Relaxed structures from a DFT study of interstitial H in amorphous In-Zn oxide (In:Zn = 1:3)

They can include metastable forms and reference structures, such as a clean host or a free molecule. Learned potentials proposed many of the starting structures, and made any amorphous part.

A periodic cell (In18O81Zn54), relaxed in r2SCAN:
153
Lattice="12.3602 0 0 0 12.3602 0 0 0 12.3602" pbc="T T T"
O 11.171 10.005 0.06
O 4.988 6.943 0.401
O 1.164 8.06 0.439
Zn 3.614 1.525 0.499
Zn 0.708 10.018 0.529
O 2.81 4.928 0.736
O 1.6 1.446 0.942
O 11.466 3.328 0.883
In 1.18 3.574 0.858
O 6.751 4.265 0.864
O 3.926 11.892 0.948
O 6.541 0.822 0.974
Zn 8.727 3.934 1.031
Zn 11.658 7.305 0.97
O 9.425 5.755 1.161
Zn 4.045 8.551 1.339
Zn 8.416 0.309 1.441
Zn 2.006 6.548 1.399
O 10.325 12.249 1.364
O 8.896 8.621 1.522
Zn 6.279 2.593 1.806
Zn 5.968 5.855 1.776
Zn 10.878 1.705 1.853
Zn 10.348 10.064 1.861
Zn 2.215 12.116 1.91
O 8.919 2.241 1.992
O 4.374 2.337 1.973
O 0.24 5.742 1.976
Zn 10.925 4.778 2.123
O 1.193 10.569 2.332
Zn 3.64 4.031 2.381
In 7.143 9.142 2.434
In 5.476 11.933 2.378
O 11.509 8.421 2.544
O 5.133 9.722 2.522
O 7.534 11.286 2.589
Zn 8.986 6.776 2.703
O 2.867 7.701 2.715
O 1.81 3.677 2.914
O 7.016 7.048 2.912
Zn 1.118 8.687 2.925
O 4.798 5.186 3.338
O 11.963 1.709 3.473
O 9.727 4.503 3.605
O 2.425 0.313 3.749
Zn 1.486 1.997 3.738
O 6.636 2.333 3.821
Zn 1.02 5.216 3.79
O 10.174 10.718 3.804
In 8.596 2.857 4.007
Zn 11.067 0.08 4.168
Zn 3.861 6.664 4.226
Zn 1.502 10.973 4.416
Zn 8.32 11.041 4.403
In 10.839 8.799 4.54
O 5.22 12.049 4.499
Zn 5.646 3.922 4.609
O 9.481 7.166 4.576
O 7.211 9.338 4.613
O 0.528 9.103 4.815
In 5.126 9.848 4.917
O 9.889 1.568 4.955
Zn 3.628 0.959 5.076
O 12.056 4.622 5.103
O 2.105 6.195 5.096
In 7.213 7.208 5.12
Zn 11.512 2.753 5.204
O 7.124 5.061 5.179
Zn 10.296 5.471 5.186
O 3.017 9.833 5.16
O 5.096 7.664 5.421
O 0.13 11.982 5.485
Zn 1.979 8.079 5.575
O 1.836 2.54 5.712
O 4.668 2.572 5.706
In 6.35 1.068 5.763
O 7.897 11.957 6.019
O 10.152 9.361 6.486
O 7.743 2.495 6.596
Zn 0.554 5.536 6.563
O 2.947 0.094 6.74
Zn 9.237 1.105 6.711
Zn 11.585 10.712 6.686
In 1.004 1.004 6.845
In 3.189 3.644 6.91
In 7.888 4.735 7.044
O 9.93 4.931 7.041
O 11.983 7.147 7.026
O 11.598 2.189 7.198
O 7.968 7.018 7.196
O 5.075 9.936 7.156
In 2.983 10.36 7.238
Zn 10.051 7.475 7.269
Zn 8.805 10.606 7.278
O 4.251 5.401 7.409
Zn 4.829 7.913 7.387
O 2.69 8.085 7.516
O 10.246 11.96 7.46
O 0.867 10.27 7.635
O 5.892 0.611 7.894
O 1.573 4.773 7.988
Zn 0.665 8.321 8.048
Zn 10.692 3.589 8.204
Zn 3.978 0.593 8.342
Zn 2.8 6.313 8.388
Zn 6.067 11.06 8.428
Zn 7.154 2.148 8.499
O 3.448 2.47 8.666
O 7.717 10.01 8.746
O 6.968 4.214 8.783
O 9.333 1.997 8.892
Zn 5.411 5.413 8.912
O 0.848 0.722 8.994
In 11.032 0.688 9.027
O 5.57 7.408 9.195
In 7.707 7.835 9.207
O 9.881 7.836 9.203
O 3.158 11.231 9.224
In 1.01 10.986 9.625
O 11.304 4.584 9.818
Zn 0.967 4.823 9.873
O 0.727 8.817 9.945
Zn 2.034 1.998 9.977
O 11.222 11.062 9.958
Zn 4.721 2.685 10.188
Zn 10.119 6.043 10.224
O 2.427 6.242 10.333
O 6.643 2.139 10.459
In 11.048 8.994 10.549
O 5.768 11.306 10.52
O 5.055 4.539 10.661
O 8.179 6.159 10.67
Zn 7.637 10.516 10.718
Zn 8.763 1.631 10.762
O 3.649 1.216 10.989
In 7.188 4.322 11.008
O 11.231 1.254 11.113
O 1.105 3.287 11.068
Zn 2.118 8.033 11.088
Zn 5.45 8.132 11.192
Zn 11.067 3.281 11.301
O 7.355 8.685 11.256
In 3.759 11.21 11.274
O 8.5 12.146 11.364
Zn 6.385 0.496 11.468
O 9.043 3.37 11.516
Zn 3.86 5.651 11.657
O 10.707 7.261 11.682
O 3.756 9.098 11.705
O 1.507 11.384 11.652
Zn 10.445 11.759 11.8
Zn 0.534 0.743 11.914
Zn 8.738 7.389 12.274

A periodic cell (HIn18O81Zn54, net moment 1 μB), relaxed in r2SCAN:
154
Lattice="12.3602 0 0 0 12.3602 0 0 0 12.3602" pbc="T T T"
O 11.185 9.965 0.102
O 5.019 6.779 0.227
O 1.064 7.861 0.36
Zn 0.738 9.856 0.408
Zn 3.565 1.541 0.523
O 2.871 4.821 0.709
O 11.464 3.279 0.936
In 1.161 3.602 0.892
O 6.816 4.308 0.877
O 6.587 0.887 0.999
O 1.557 1.424 1.034
Zn 8.805 3.986 1.042
Zn 11.578 7.019 1.003
O 3.925 11.924 0.954
Zn 2.129 6.509 1.305
O 8.77 8.627 1.446
O 10.321 12.219 1.437
Zn 8.414 0.291 1.488
O 9.709 5.62 1.512
Zn 3.571 9.161 1.544
Zn 5.91 5.914 1.716
Zn 10.864 1.677 1.838
Zn 6.318 2.662 1.798
Zn 10.328 9.877 1.859
Zn 2.189 12.054 1.908
O 4.419 2.239 2.019
O 8.915 2.252 1.951
O 0.332 5.593 1.952
O 1.808 10.165 2.005
Zn 3.671 3.948 2.387
Zn 11.046 4.568 2.449
In 5.449 12.099 2.415
O 11.485 8.262 2.538
In 7.059 9.228 2.462
Zn 8.905 6.904 2.601
O 5.059 9.869 2.622
O 7.476 11.339 2.637
O 2.855 7.645 2.695
O 6.953 7.112 2.872
Zn 1.05 8.542 2.899
O 1.847 3.619 2.96
H 12.351 11.493 3.048
O 4.804 5.172 3.288
O 11.837 1.722 3.579
Zn 1.408 1.936 3.713
O 10.092 10.484 3.749
O 2.325 0.244 3.758
O 6.619 2.335 3.824
Zn 1.212 5.289 3.759
In 8.639 2.514 4.027
O 10.056 3.954 4.037
Zn 11.102 12.233 3.959
Zn 3.93 6.69 4.17
O 9.432 7.092 4.519
Zn 1.451 10.946 4.493
Zn 8.325 11.186 4.466
O 5.171 12.135 4.533
O 9.422 0.665 4.608
Zn 5.652 3.944 4.591
In 10.838 8.686 4.572
O 7.21 9.365 4.607
O 0.537 9.1 4.749
In 5.118 9.911 4.905
O 12.16 4.912 5.037
Zn 3.574 0.93 5.082
Zn 11.644 3.025 5.089
O 2.218 6.242 5.122
In 7.196 7.254 5.106
O 7.074 5.121 5.175
Zn 10.301 5.505 5.202
O 2.991 9.877 5.184
O 5.083 7.713 5.402
O 0.043 11.946 5.52
Zn 2.04 8.119 5.561
O 1.682 2.564 5.714
O 4.611 2.586 5.664
In 6.356 1.135 5.765
O 7.569 11.725 6.229
O 7.973 2.448 6.442
Zn 9.541 1.147 6.53
O 10.184 9.29 6.51
Zn 0.649 5.662 6.559
O 2.85 0.135 6.747
Zn 11.57 10.661 6.714
In 0.843 1.023 6.824
O 11.303 2.239 6.868
In 3.137 3.608 6.893
In 7.928 4.77 6.979
O 12.015 7.218 7.041
O 9.966 5.062 7.099
O 5.04 9.978 7.103
O 7.959 7.046 7.181
Zn 8.864 10.525 7.245
Zn 10.072 7.383 7.349
In 2.97 10.398 7.267
O 4.234 5.335 7.378
Zn 4.826 7.945 7.364
O 2.701 8.098 7.534
O 10.226 11.95 7.47
O 0.857 10.275 7.656
O 5.877 0.772 7.891
Zn 6.341 11.198 7.862
O 1.546 4.76 7.978
Zn 0.712 8.331 8.101
Zn 10.63 3.576 8.19
Zn 3.962 0.588 8.329
Zn 2.84 6.285 8.37
Zn 7.29 2.16 8.488
O 3.363 2.442 8.656
O 7.04 4.183 8.713
O 7.696 10.025 8.698
Zn 5.454 5.38 8.834
O 0.646 0.792 8.944
O 9.344 2.035 8.97
O 5.532 7.374 9.119
In 10.848 0.56 9.177
O 9.823 7.814 9.249
In 7.627 7.868 9.169
O 3.083 11.299 9.229
In 0.955 11.026 9.627
O 11.263 4.578 9.802
Zn 0.926 4.828 9.857
Zn 1.946 2.008 9.96
O 0.727 8.835 9.99
O 11.171 10.981 9.997
Zn 4.711 2.615 10.131
Zn 10.023 5.986 10.268
O 2.406 6.208 10.298
O 6.665 2.168 10.474
O 5.048 4.469 10.552
In 11.045 8.911 10.594
Zn 7.499 10.622 10.591
O 5.703 11.409 10.623
O 8.093 6.192 10.715
Zn 8.736 1.692 10.882
O 3.542 1.271 11.012
In 7.14 4.333 11.029
O 1.003 3.28 11.083
Zn 2.14 7.985 11.087
O 11.183 1.208 11.206
O 7.251 8.773 11.18
Zn 11.105 3.27 11.321
Zn 5.383 8.18 11.331
In 3.726 11.258 11.268
O 8.526 12.16 11.326
Zn 6.36 0.554 11.521
O 9.067 3.463 11.52
Zn 3.865 5.572 11.575
O 1.455 11.401 11.646
O 10.552 7.221 11.747
O 3.668 9.152 11.801
Zn 10.399 11.696 11.883
Zn 0.5 0.739 11.987
Zn 8.585 7.594 12.132

A periodic cell (HIn18O81Zn54, net moment 1 μB), relaxed in HSE06:
154
Lattice="12.3602 0 0 0 12.3602 0 0 0 12.3602" pbc="T T T"
O 11.138 9.941 0.122
O 5.028 6.762 0.247
O 1.1 7.898 0.386
Zn 0.744 9.867 0.398
Zn 3.554 1.546 0.554
O 2.874 4.835 0.735
O 11.481 3.32 0.916
In 1.175 3.619 0.866
O 6.808 4.261 0.895
Zn 11.666 7.022 0.945
O 6.397 0.949 0.97
O 1.595 1.474 1.018
Zn 8.776 3.838 1.042
O 3.893 11.885 0.968
O 11.306 0.048 1.185
Zn 8.229 0.303 1.248
Zn 2.17 6.531 1.333
O 8.704 8.508 1.448
O 9.581 5.528 1.498
Zn 3.52 9.225 1.588
Zn 5.893 5.883 1.74
Zn 6.167 2.695 1.842
Zn 10.281 9.587 1.822
H 11.575 11.716 1.793
O 9.014 2.009 1.896
O 0.344 5.621 1.934
Zn 2.191 12.107 1.929
Zn 10.971 1.806 1.997
O 4.309 2.245 2.112
O 1.675 10.247 2.083
Zn 11.039 4.648 2.389
In 7.023 9.193 2.442
In 5.439 12.059 2.402
Zn 3.602 3.97 2.455
O 7.517 11.323 2.494
Zn 8.829 6.799 2.629
O 11.485 8.168 2.559
O 5.058 9.88 2.642
O 2.851 7.69 2.717
O 6.901 7.106 2.913
Zn 1.038 8.546 2.924
O 1.767 3.639 2.965
O 4.783 5.167 3.324
O 10.214 10.563 3.58
O 11.857 1.671 3.705
O 2.319 0.247 3.781
Zn 1.435 1.962 3.765
O 6.639 2.378 3.808
Zn 1.171 5.309 3.775
In 8.642 2.477 3.96
O 10.055 3.911 3.966
Zn 3.938 6.711 4.195
Zn 11.065 12.286 4.253
Zn 8.325 11.203 4.382
O 9.432 7.108 4.511
In 10.817 8.73 4.539
Zn 1.547 10.918 4.529
O 5.217 12.132 4.512
Zn 5.675 3.964 4.63
O 7.238 9.397 4.555
O 9.32 0.668 4.663
O 0.518 9.103 4.762
In 5.153 9.922 4.933
O 12.12 4.928 5.048
Zn 3.614 0.914 5.076
Zn 11.645 3.045 5.138
O 2.205 6.26 5.116
In 7.211 7.284 5.124
O 7.086 5.16 5.204
Zn 10.247 5.473 5.165
O 3.033 9.842 5.224
O 5.118 7.738 5.415
O 0.115 11.889 5.523
Zn 2.016 8.122 5.597
O 1.691 2.568 5.748
O 4.628 2.575 5.677
In 6.373 1.127 5.777
O 7.567 11.694 6.219
O 7.931 2.458 6.461
O 10.173 9.319 6.457
Zn 9.48 1.173 6.598
Zn 0.625 5.678 6.566
O 2.874 0.106 6.74
Zn 11.616 10.614 6.743
In 0.885 1.002 6.819
O 11.311 2.208 6.9
In 3.151 3.601 6.909
In 7.92 4.802 7
O 9.95 5.034 7.068
O 12.019 7.23 7.107
O 5.064 9.99 7.119
O 7.977 7.09 7.191
Zn 10.075 7.424 7.341
In 2.999 10.385 7.298
Zn 8.882 10.563 7.268
O 4.252 5.309 7.406
Zn 4.839 7.963 7.374
O 10.28 11.95 7.439
O 2.721 8.093 7.56
O 0.894 10.259 7.69
O 5.877 0.759 7.893
Zn 6.377 11.197 7.879
O 1.553 4.766 7.965
Zn 10.626 3.577 8.183
Zn 0.752 8.318 8.154
Zn 3.968 0.58 8.326
Zn 2.856 6.264 8.379
Zn 7.275 2.176 8.47
O 3.355 2.426 8.66
O 7.05 4.2 8.721
Zn 5.497 5.432 8.846
O 7.751 10.101 8.787
O 0.7 0.768 8.927
O 9.313 1.951 8.951
In 10.92 0.589 9.118
O 5.571 7.408 9.117
In 7.644 7.927 9.184
O 9.825 7.828 9.255
O 3.097 11.294 9.254
In 0.967 11.032 9.641
O 11.256 4.555 9.798
Zn 0.933 4.805 9.841
Zn 1.98 1.973 10.011
O 0.726 8.851 10.034
O 11.173 10.974 9.984
Zn 4.711 2.708 10.061
Zn 10.034 5.985 10.246
O 2.417 6.207 10.308
O 6.683 2.174 10.452
O 5.087 4.508 10.561
In 11.047 8.897 10.588
O 8.105 6.168 10.697
Zn 7.478 10.646 10.721
O 5.699 11.384 10.717
Zn 8.704 1.626 10.854
O 3.703 1.287 11.039
In 7.163 4.321 11.036
O 11.168 1.217 11.123
O 1.051 3.287 11.078
Zn 2.154 7.976 11.093
O 7.268 8.759 11.208
Zn 11.085 3.24 11.309
In 3.707 11.209 11.291
Zn 5.4 8.174 11.378
Zn 6.023 0.695 11.483
O 9.046 3.401 11.52
Zn 3.871 5.563 11.591
O 8.564 12.146 11.646
O 10.576 7.205 11.744
O 1.45 11.396 11.652
O 3.666 9.142 11.845
Zn 10.453 11.657 11.783
Zn 0.404 0.685 12.124
Zn 8.58 7.502 12.126

A periodic cell (HIn18O81Zn54, charge -1), relaxed in r2SCAN:
154
Lattice="12.3602 0 0 0 12.3602 0 0 0 12.3602" pbc="T T T"
O 11.186 9.965 0.095
O 5.088 6.742 0.206
O 1.063 7.879 0.371
Zn 3.633 1.541 0.504
Zn 0.736 9.886 0.482
O 2.893 4.843 0.708
O 1.723 1.627 0.89
In 1.156 3.645 0.85
O 6.843 4.29 0.875
O 6.532 0.852 0.964
O 11.451 3.228 0.955
Zn 8.844 3.981 1.018
Zn 11.576 7.036 1.011
O 3.832 11.906 0.995
Zn 2.139 6.52 1.29
O 10.131 12.152 1.421
Zn 8.307 0.293 1.521
O 9.717 5.625 1.515
O 8.769 8.671 1.454
H 0.226 12.096 1.488
Zn 3.538 9.193 1.6
Zn 5.933 5.893 1.724
Zn 10.828 1.586 1.825
Zn 6.356 2.643 1.796
O 0.328 5.595 1.932
Zn 10.307 9.978 1.861
Zn 2.013 12.087 1.865
O 4.472 2.216 2.043
O 8.881 2.254 1.953
O 1.814 10.123 2.115
Zn 3.671 3.913 2.37
Zn 11.055 4.543 2.43
In 5.355 12.12 2.437
O 11.458 8.285 2.537
In 7.051 9.244 2.475
Zn 8.932 6.936 2.59
O 5.051 9.861 2.65
O 2.858 7.607 2.712
O 7.392 11.365 2.704
O 6.971 7.115 2.865
Zn 1.033 8.492 2.917
O 1.849 3.633 2.958
O 4.812 5.148 3.278
O 11.816 1.693 3.564
O 2.325 0.248 3.718
Zn 1.396 1.938 3.669
Zn 1.23 5.295 3.743
O 6.614 2.329 3.848
O 10.133 10.549 3.777
In 8.623 2.561 4.024
O 10.061 3.967 4.031
Zn 11.041 12.301 4.115
Zn 3.945 6.671 4.164
O 9.443 7.105 4.514
Zn 1.544 10.912 4.461
Zn 8.321 11.211 4.48
Zn 5.641 3.936 4.6
In 10.831 8.72 4.565
O 7.234 9.354 4.617
O 5.141 12.137 4.565
O 9.326 0.728 4.681
O 0.542 9.086 4.76
In 5.149 9.909 4.92
O 12.169 4.918 5.013
Zn 3.54 0.949 5.081
Zn 11.654 3.029 5.056
O 2.23 6.229 5.127
In 7.214 7.241 5.097
O 7.089 5.104 5.168
Zn 10.317 5.52 5.194
O 3.027 9.842 5.194
O 5.104 7.692 5.395
O 0.092 11.905 5.447
Zn 2.053 8.107 5.558
O 1.693 2.535 5.697
O 4.605 2.586 5.679
In 6.348 1.125 5.777
O 7.55 11.708 6.255
O 7.921 2.465 6.514
Zn 0.659 5.674 6.533
O 10.192 9.3 6.514
Zn 9.524 1.205 6.6
O 2.841 0.119 6.743
Zn 11.599 10.658 6.695
In 0.837 0.999 6.808
O 11.325 2.248 6.834
In 3.12 3.594 6.905
In 7.937 4.769 6.984
O 12.011 7.213 7.04
O 9.976 5.045 7.077
O 5.055 9.957 7.108
O 7.979 7.037 7.174
Zn 10.077 7.393 7.349
In 2.986 10.385 7.27
Zn 8.889 10.552 7.257
O 4.239 5.313 7.381
Zn 4.843 7.929 7.35
O 2.711 8.09 7.529
O 10.269 11.97 7.452
O 0.871 10.27 7.649
O 5.849 0.759 7.908
Zn 6.337 11.19 7.874
O 1.546 4.782 7.958
Zn 0.718 8.323 8.09
Zn 10.662 3.577 8.178
Zn 3.927 0.586 8.352
Zn 2.858 6.287 8.37
Zn 7.268 2.173 8.488
O 3.314 2.437 8.671
O 7.06 4.207 8.734
O 7.705 10.007 8.683
Zn 5.462 5.379 8.833
O 0.655 0.777 8.931
O 9.392 2.026 8.941
O 5.552 7.362 9.093
In 10.873 0.536 9.213
In 7.636 7.856 9.17
O 3.103 11.273 9.222
O 9.83 7.802 9.254
In 0.966 11.017 9.624
O 11.254 4.578 9.789
Zn 0.921 4.857 9.825
O 0.736 8.808 9.974
O 11.178 10.943 9.969
Zn 1.92 1.968 10.053
Zn 4.701 2.623 10.102
Zn 10.02 5.969 10.279
O 2.425 6.228 10.295
O 6.677 2.17 10.455
O 5.052 4.46 10.549
In 11.069 8.895 10.6
Zn 7.509 10.611 10.565
O 8.097 6.195 10.732
O 5.699 11.353 10.654
Zn 8.747 1.704 10.85
O 3.613 1.233 10.98
O 0.981 3.347 11.04
In 7.145 4.337 11.036
Zn 2.146 8.004 11.1
O 7.268 8.772 11.181
O 8.533 12.167 11.195
O 11.242 1.151 11.253
Zn 11.166 3.212 11.307
In 3.716 11.241 11.29
Zn 5.406 8.21 11.393
Zn 6.355 0.545 11.468
O 9.094 3.461 11.498
Zn 3.879 5.585 11.566
O 1.511 11.318 11.614
O 10.551 7.214 11.753
O 3.686 9.131 11.84
Zn 10.353 11.68 11.868
Zn 8.597 7.611 12.142
Zn 0.415 0.522 12.33

A periodic cell (HIn18O81Zn54, charge -1), relaxed in HSE06:
154
Lattice="12.3602 0 0 0 12.3602 0 0 0 12.3602" pbc="T T T"
O 11.17 9.979 0.08
O 5.077 6.744 0.225
O 1.061 7.904 0.378
Zn 3.63 1.533 0.516
Zn 0.723 9.918 0.487
O 2.867 4.851 0.696
In 1.156 3.637 0.846
O 1.717 1.626 0.889
O 11.461 3.231 0.949
O 6.843 4.289 0.861
O 6.524 0.845 0.99
Zn 8.834 3.983 1.005
Zn 11.579 7.057 1.006
O 3.838 11.904 1.008
Zn 2.115 6.522 1.294
O 10.125 12.159 1.419
Zn 8.305 0.298 1.543
O 9.705 5.626 1.514
O 8.747 8.67 1.455
H 0.209 12.079 1.466
Zn 3.517 9.197 1.615
Zn 5.939 5.888 1.733
Zn 10.825 1.594 1.831
Zn 6.35 2.644 1.802
O 0.319 5.611 1.936
Zn 10.288 9.986 1.852
Zn 2.02 12.101 1.875
O 4.469 2.257 2.025
O 8.882 2.261 1.956
O 1.8 10.138 2.13
Zn 3.656 3.936 2.358
Zn 11.05 4.551 2.415
In 5.368 12.084 2.431
O 11.438 8.306 2.531
In 7.052 9.227 2.5
Zn 8.943 6.941 2.599
O 2.839 7.608 2.714
O 5.058 9.846 2.651
O 7.392 11.341 2.699
O 1.836 3.64 2.947
O 6.981 7.109 2.88
Zn 1.016 8.504 2.912
O 4.809 5.146 3.285
O 11.814 1.698 3.568
O 2.32 0.262 3.725
Zn 1.391 1.951 3.683
Zn 1.212 5.289 3.751
O 10.128 10.556 3.779
O 6.631 2.344 3.859
In 8.631 2.557 4.015
O 10.049 3.971 4.024
Zn 11.043 12.307 4.131
Zn 3.932 6.667 4.162
O 9.456 7.115 4.522
Zn 1.547 10.914 4.457
Zn 8.32 11.212 4.474
Zn 5.645 3.941 4.611
In 10.822 8.736 4.552
O 7.216 9.346 4.626
O 5.157 12.132 4.55
O 9.33 0.743 4.682
O 0.525 9.081 4.759
In 5.134 9.897 4.909
O 12.16 4.906 5.021
Zn 3.55 0.935 5.086
Zn 11.622 3.027 5.06
O 2.215 6.242 5.121
In 7.214 7.241 5.105
O 7.079 5.12 5.201
Zn 10.31 5.515 5.198
O 3.022 9.841 5.198
O 5.105 7.693 5.382
O 0.101 11.907 5.452
Zn 2.036 8.113 5.564
O 1.72 2.524 5.711
O 4.616 2.574 5.687
In 6.352 1.129 5.77
O 7.571 11.719 6.245
O 7.912 2.455 6.521
Zn 0.657 5.667 6.534
O 10.206 9.306 6.501
Zn 9.52 1.198 6.609
O 2.839 0.107 6.744
Zn 11.616 10.656 6.698
In 0.844 0.998 6.8
O 11.337 2.233 6.834
In 3.131 3.57 6.921
In 7.941 4.776 6.992
O 9.966 5.014 7.069
O 12.015 7.196 7.081
O 5.041 9.962 7.083
O 8.001 7.04 7.172
Zn 4.835 7.937 7.332
In 2.985 10.386 7.268
Zn 8.909 10.553 7.272
O 4.233 5.279 7.384
Zn 10.084 7.428 7.359
O 2.714 8.083 7.529
O 10.283 11.965 7.456
O 0.884 10.262 7.655
Zn 6.35 11.177 7.815
O 5.849 0.741 7.89
O 1.552 4.768 7.956
Zn 0.735 8.32 8.104
Zn 10.659 3.568 8.181
Zn 3.931 0.572 8.346
Zn 2.862 6.269 8.365
Zn 7.253 2.17 8.473
O 3.332 2.424 8.676
O 7.066 4.2 8.726
O 7.697 10.002 8.671
Zn 5.471 5.371 8.824
O 0.667 0.767 8.916
O 9.418 2.004 8.932
O 5.576 7.344 9.037
In 10.901 0.529 9.203
In 7.633 7.849 9.166
O 3.11 11.259 9.224
O 9.822 7.829 9.265
In 0.977 11.013 9.62
O 11.255 4.58 9.793
Zn 0.924 4.852 9.822
Zn 1.934 1.967 10.049
O 0.731 8.817 9.984
O 11.197 10.946 9.957
Zn 4.71 2.619 10.116
Zn 10.026 5.984 10.278
O 2.432 6.237 10.294
O 6.685 2.162 10.447
O 5.07 4.459 10.55
Zn 7.487 10.606 10.546
In 11.073 8.909 10.6
O 8.097 6.186 10.717
O 5.693 11.343 10.719
Zn 8.754 1.703 10.817
O 3.621 1.231 10.987
O 0.988 3.342 11.039
In 7.154 4.333 11.026
Zn 2.141 8.008 11.105
O 11.242 1.145 11.238
O 7.263 8.761 11.167
O 8.516 12.166 11.192
Zn 11.167 3.21 11.304
In 3.713 11.247 11.297
Zn 6.384 0.543 11.485
O 9.088 3.456 11.49
Zn 5.411 8.238 11.46
Zn 3.888 5.577 11.567
O 1.521 11.325 11.601
O 10.551 7.234 11.747
O 3.682 9.144 11.857
Zn 10.336 11.696 11.865
Zn 8.601 7.615 12.13
Zn 0.426 0.526 12.309

A periodic cell (HIn18O81Zn54, charge +1), relaxed in r2SCAN:
154
Lattice="12.3602 0 0 0 12.3602 0 0 0 12.3602" pbc="T T T"
O 11.045 9.967 0.1
O 4.958 6.957 0.376
Zn 3.547 1.52 0.512
O 1.086 8.09 0.478
Zn 0.603 10.026 0.496
O 2.828 4.928 0.747
O 11.452 3.333 0.911
In 1.164 3.616 0.874
O 6.765 4.302 0.86
O 6.55 0.796 1.004
O 1.554 1.459 1.015
Zn 8.756 3.983 1.023
Zn 11.58 7.046 0.976
O 3.858 11.87 0.969
Zn 4.062 8.587 1.317
O 9.647 5.625 1.45
Zn 2.037 6.576 1.373
O 8.747 8.505 1.438
O 10.405 12.327 1.523
Zn 8.434 0.334 1.598
Zn 6.303 2.6 1.779
Zn 5.928 5.866 1.758
Zn 10.288 9.679 1.849
Zn 10.789 1.827 1.9
O 4.394 2.324 1.938
O 0.322 5.626 1.929
Zn 2.156 12.06 1.906
O 8.808 2.313 2.026
Zn 3.639 3.991 2.382
Zn 11.027 4.638 2.398
O 0.804 10.737 2.375
In 5.449 11.949 2.392
In 7.111 9.173 2.504
O 5.112 9.754 2.53
O 11.465 8.172 2.565
O 7.532 11.289 2.636
Zn 8.916 6.84 2.658
O 2.846 7.769 2.683
Zn 1.037 8.692 2.844
O 1.81 3.624 2.949
O 6.958 7.054 2.926
O 4.779 5.187 3.324
Zn 11.569 11.858 3.368
O 11.837 1.589 3.566
O 2.403 0.273 3.742
Zn 1.418 1.928 3.704
O 10.183 10.443 3.676
O 6.524 2.299 3.835
Zn 1.195 5.284 3.768
O 10.131 3.961 4.001
In 8.459 2.836 4.109
H 10.383 1.172 4.232
Zn 3.925 6.721 4.189
Zn 8.479 11.153 4.395
O 9.461 0.974 4.529
Zn 1.59 10.923 4.518
O 5.189 12.051 4.52
Zn 5.569 3.909 4.617
O 9.44 7.054 4.557
In 10.877 8.636 4.6
O 7.245 9.328 4.644
O 0.573 9.036 4.751
In 5.196 9.884 4.994
Zn 3.61 0.927 5.074
Zn 11.716 3.005 5.098
O 12.185 4.902 5.073
O 7.168 4.981 5.112
O 2.239 6.218 5.109
In 7.205 7.188 5.119
Zn 10.333 5.476 5.24
O 3.067 9.825 5.201
O 0.061 11.865 5.333
O 5.114 7.681 5.449
Zn 2.045 8.087 5.569
O 1.61 2.557 5.72
O 4.573 2.565 5.718
In 6.364 1.039 5.767
O 7.819 11.864 6.059
Zn 9.442 1.077 6.522
O 7.911 2.452 6.455
O 10.119 9.309 6.477
Zn 0.639 5.687 6.588
Zn 11.542 10.673 6.605
O 2.825 0.109 6.716
In 0.784 0.929 6.742
O 11.276 2.181 6.844
In 3.079 3.617 6.902
In 7.907 4.726 7.013
O 11.974 7.241 7.001
O 9.944 5.016 7.111
O 7.917 6.986 7.188
O 5.05 9.964 7.209
Zn 8.771 10.572 7.233
Zn 10.036 7.422 7.316
In 2.959 10.377 7.279
O 4.196 5.357 7.407
Zn 4.797 7.918 7.4
O 10.252 11.925 7.448
O 2.674 8.095 7.551
O 0.827 10.307 7.626
O 5.87 0.677 7.883
O 1.529 4.784 8.004
Zn 0.659 8.365 8.07
Zn 10.637 3.523 8.163
Zn 3.921 0.634 8.267
Zn 2.806 6.302 8.429
Zn 6.076 11.118 8.42
Zn 7.237 2.113 8.485
O 3.367 2.468 8.673
O 6.975 4.148 8.729
O 7.699 10.022 8.738
O 0.647 0.778 8.904
Zn 5.404 5.348 8.861
O 9.301 1.987 8.956
In 10.851 0.55 9.149
O 5.529 7.365 9.18
O 9.822 7.798 9.227
In 7.648 7.85 9.165
O 3.072 11.303 9.229
In 0.935 11.028 9.621
O 11.258 4.533 9.785
Zn 1.932 1.972 9.939
Zn 0.918 4.813 9.881
O 0.686 8.84 9.97
O 11.165 11.002 10.027
Zn 4.678 2.634 10.181
Zn 10.05 5.974 10.216
O 2.375 6.247 10.361
O 6.621 2.131 10.476
O 5.736 11.348 10.507
O 5.024 4.508 10.623
In 11.005 8.938 10.577
O 8.11 6.147 10.69
Zn 7.613 10.55 10.691
Zn 8.731 1.657 10.857
O 3.548 1.215 11
In 7.138 4.294 11.007
O 1.033 3.264 11.081
Zn 2.072 8.047 11.117
Zn 5.381 8.129 11.145
O 11.161 1.212 11.191
O 7.28 8.714 11.187
Zn 11.074 3.264 11.313
In 3.717 11.244 11.262
O 8.506 12.145 11.389
Zn 6.383 0.492 11.506
O 9.038 3.418 11.523
Zn 3.849 5.631 11.635
O 10.603 7.199 11.704
O 3.712 9.125 11.688
O 1.426 11.397 11.67
Zn 0.477 0.772 11.994
Zn 10.391 11.751 11.961
Zn 8.604 7.475 12.137
